Relaxed surfaces of V6Ni16Si7 (Fm-3m)

Miller indices refer to the conventional cell with roughly a = 11.1 Å. A slab's termination, or an adsorbate's site, needn't be the most stable one. Unless it was free, the lattice is the bulk crystal's, which may come from another functional.

A (111) slab (32 Ni, 14 Si and 12 V atoms, net moment 6.1 μB), relaxed in r2SCAN with the first 22 atoms held:
58
Lattice="7.7746 0 0 3.8834 6.7352 0 0 0 26.0829" pbc="T T F"
Si 3.887 0 11.199
Si 1.942 3.368 11.199
Si 5.829 3.368 11.199
Ni 3.883 2.243 12.145
Ni 7.768 3.011 12.261
Ni 6.489 5.226 12.261
Ni 9.053 5.23 12.267
V 1.52 0.878 12.441
V 6.236 0.887 12.454
V 3.883 4.959 12.454
Ni 3.883 0.143 13.629
Ni 2.063 3.292 13.629
Ni 5.703 3.295 13.633
Si 3.883 2.244 14.373
Si 7.771 2.244 14.373
Ni 7.773 4.491 14.355
Si 5.825 5.611 14.373
Si 9.712 5.611 14.373
Ni 11.651 6.731 14.392
Ni 2.063 1.192 15.113
Ni 5.703 1.195 15.117
Ni 3.884 4.344 15.117
Ni 7.769 2.274 7.545
Ni 5.851 5.595 7.545
Ni 9.683 5.594 7.523
Si 7.769 4.489 7.875
Si 1.932 1.116 8.014
Si 5.834 1.117 8.02
Ni 3.879 2.241 8.032
Si 3.882 4.496 8.02
Ni 11.654 6.733 8.274
Ni 5.935 3.429 8.751
Ni 9.6 3.43 8.756
Ni 7.767 6.603 8.756
V 7.78 1.734 10.049
V 10.119 5.846 10.028
V 5.388 5.874 10.049
Ni 2.606 1.506 10.138
Ni 5.168 1.508 10.144
Ni 3.888 3.723 10.144
Ni 7.764 4.485 10.191
V 6.183 3.572 16.257
V 9.297 3.62 16.326
V 7.78 6.246 16.326
Ni 7.781 1.461 16.462
Ni 5.152 6.012 16.462
Ni 10.399 6.008 16.466
Ni 3.867 2.234 16.633
Si 1.955 1.13 17.613
Si 5.822 1.146 17.6
Si 3.901 4.472 17.6
V 7.765 2.966 18.348
V 6.448 5.246 18.348
Ni 0.01 0.006 18.445
V 9.288 5.366 18.556
Ni 3.89 0.695 18.673
Ni 2.545 3.023 18.673
Ni 5.194 3.001 18.673

A (110) slab (48 Ni, 21 Si and 18 V atoms, net moment 6.4 μB), relaxed in r2SCAN with the first 29 atoms held:
87
Lattice="7.7785 0 0 0 10.9894 0 0 0 24.9489" pbc="T T F"
Si 0 0 11.169
Si 3.889 0 11.169
Ni 2.071 1.288 11.169
Ni 5.708 1.288 11.169
V 3.889 3.345 11.169
Ni 1.279 3.656 11.169
Ni 6.5 3.656 11.169
Si 0 5.495 11.169
Ni 1.279 7.333 11.169
Ni 6.5 7.333 11.169
V 3.889 7.645 11.169
Ni 2.071 9.701 11.169
Ni 5.708 9.701 11.169
Ni 0 1.838 12.448
Ni 0 9.151 12.448
V 2.351 5.495 12.707
V 5.427 5.495 12.707
Ni 3.889 1.288 12.988
Ni 3.889 9.701 12.988
Si 1.945 2.747 13.114
Si 5.834 2.747 13.114
Si 1.945 8.242 13.114
Si 5.834 8.242 13.114
Ni 0 4.207 13.24
Ni 0 6.783 13.24
V 1.538 0 13.521
V 6.241 0 13.521
Ni 3.889 3.656 13.78
Ni 3.889 7.333 13.78
Si 0 5.495 7.061
Ni 2.539 1.841 7.267
Ni 5.239 1.841 7.267
Si 3.889 5.495 7.311
Ni 2.539 9.149 7.267
Ni 5.239 9.149 7.267
Si 3.889 0 7.375
Ni 1.839 4.258 7.406
Ni 5.94 4.258 7.406
Ni 1.839 6.732 7.406
Ni 5.94 6.732 7.406
V 0 2.27 7.475
V 0 8.72 7.475
Ni 3.889 3.597 8.474
Ni 3.889 7.392 8.474
V 1.525 0 8.798
V 6.254 0 8.798
Ni 0 4.253 9.094
Ni 0 6.737 9.094
Si 1.969 2.766 9.24
Si 5.809 2.766 9.24
Si 1.969 8.224 9.24
Si 5.809 8.224 9.24
Ni 3.889 1.291 9.343
Ni 3.889 9.698 9.343
V 2.485 5.495 9.725
V 5.293 5.495 9.725
Ni 0 1.861 9.903
Ni 0 9.129 9.903
Si 3.889 0 14.967
Si 3.889 5.495 15.05
Ni 2.608 1.846 15.052
Ni 5.17 1.846 15.052
V 0 2.028 15.062
Ni 1.815 4.179 15.058
Ni 5.964 4.179 15.058
Ni 1.815 6.811 15.058
Ni 5.964 6.811 15.058
V 0 8.961 15.062
Ni 2.608 9.143 15.052
Ni 5.17 9.143 15.052
Si 0 5.495 15.225
Ni 3.889 3.616 16.444
Ni 3.889 7.373 16.444
V 1.71 0 16.463
V 6.069 0 16.463
Ni 0 3.953 16.895
Ni 0 7.037 16.895
Ni 3.889 1.203 17.065
Si 1.887 2.658 17.053
Si 5.892 2.658 17.053
V 2.269 5.495 17.134
V 5.509 5.495 17.134
Si 1.887 8.331 17.053
Si 5.892 8.331 17.053
Ni 3.889 9.786 17.065
Ni 0 1.341 17.504
Ni 0 9.649 17.504

A (100) slab (32 Ni, 14 Si and 12 V atoms, net moment 6.6 μB), relaxed in r2SCAN:
58
Lattice="7.7746 0 0 -0.0078 7.7746 0 0 0 25.5604" pbc="T T F"
Si 6.021 1.752 7.599
Si 1.746 6.022 7.599
Ni 2.398 0.294 8.234
Ni 0.292 2.399 8.234
Ni 7.475 5.376 8.234
Ni 5.368 7.48 8.234
V 0 0 8.649
Ni 4.059 1.937 8.755
Ni 5.833 3.714 8.755
Ni 1.933 4.061 8.755
Ni 3.708 5.837 8.755
Si 3.883 3.887 9.864
Si 3.887 0 9.972
Si -0.004 3.887 9.972
V 6.262 1.511 10.143
V 1.504 6.264 10.143
V 1.62 1.621 10.156
V 6.147 6.153 10.156
Ni 3.897 2.105 11.328
Ni 2.102 3.899 11.328
Ni 5.665 3.876 11.328
Ni 3.87 5.669 11.328
Ni 2.629 0.008 11.857
Ni 0.005 2.629 11.857
Ni 7.762 5.146 11.857
Ni 5.138 7.767 11.857
V 0 0 12.115
Si 5.844 1.929 12.768
Si 1.949 1.951 12.793
Si 1.923 5.846 12.768
Si 5.818 5.824 12.793
V 3.883 3.887 13.526
Ni 3.9 1.254 13.708
Ni 1.25 3.902 13.708
Ni 6.516 3.873 13.708
Ni 3.866 6.52 13.708
Ni 1.785 0.004 14.248
Ni 0.002 1.785 14.248
Ni 7.764 5.99 14.248
Ni 5.982 7.77 14.248
V 5.448 2.324 15.399
V 2.353 2.356 15.398
V 5.414 5.419 15.398
V 2.318 5.451 15.399
Si 3.887 0 15.601
Si -0.004 3.887 15.601
Si 0 0 15.71
Ni 1.951 0.19 16.816
Ni 0.188 1.951 16.816
V 3.883 3.887 16.774
Ni 7.579 5.823 16.816
Ni 5.816 7.585 16.816
Ni 4.219 1.483 17.327
Ni 6.288 3.554 17.327
Ni 1.479 4.22 17.327
Ni 3.548 6.291 17.327
Si 2.182 2.184 17.94
Si 5.585 5.59 17.94
